Relaxed point defects in In4AsSe3 (I4/mmm)

Each is one defect in a periodic cell, named by the atoms that it adds and removes. Nearby atoms may have rearranged, and its site needn't be the most stable one. Unless it was free, the lattice is the bulk crystal's, which may come from another functional.

One Se vacancy (As6In24Se17), relaxed in r2SCAN+rVV10:
47
Lattice="2.8813 -8.6438 -5.7871 2.8813 8.6438 -5.7871 8.6438 -2.8813 5.7871" pbc="T T T"
In 5.736 1.006 -8.816
Se 5.76 -2.942 -8.663
Se 8.62 -0.067 -8.687
In 5.772 2.879 -5.984
Se 5.793 -5.768 -5.913
In 5.759 -2.869 -5.802
As 8.641 -2.912 -5.798
In 11.524 -2.89 -5.773
In 8.628 0.008 -5.812
In 2.868 -5.752 -5.742
In 2.891 -0.007 -5.747
Se 5.761 -0.045 -5.651
In 2.898 5.769 -5.747
Se 5.765 5.8 -5.651
In 8.573 -8.637 -2.97
In 2.895 -3.799 -3
In 8.654 -2.887 -2.963
In 2.901 2.876 -2.969
In 8.695 2.877 -2.976
Se 8.596 -5.768 -2.921
Se 11.492 -2.959 -2.902
Se 5.812 -2.817 -2.876
Se 2.883 0.043 -2.879
Se 8.699 0.003 -2.886
Se 5.781 2.88 -2.927
Se 8.642 5.756 -2.886
In 5.576 -5.755 -2.835
In 11.522 -5.762 -2.777
In 5.767 -0.01 -2.836
In 11.691 0.005 -2.832
In 5.727 5.771 -2.836
Se 8.601 -8.657 -0.115
As 5.817 -5.76 0.028
In 8.643 -5.763 0.01
As 11.523 -5.698 0.002
In 5.759 -2.886 -0.004
Se 8.652 -2.87 0.012
In 2.871 -0.019 -0.016
As 5.781 0.024 -0.011
In 8.652 -0.001 0
In 5.758 2.877 -0.032
Se 8.646 2.87 0.014
As 11.509 5.687 0.018
As 11.478 0 0.062
Se 8.653 -5.688 2.916
Se 8.647 -0.004 2.924
In 8.675 -2.883 3.036
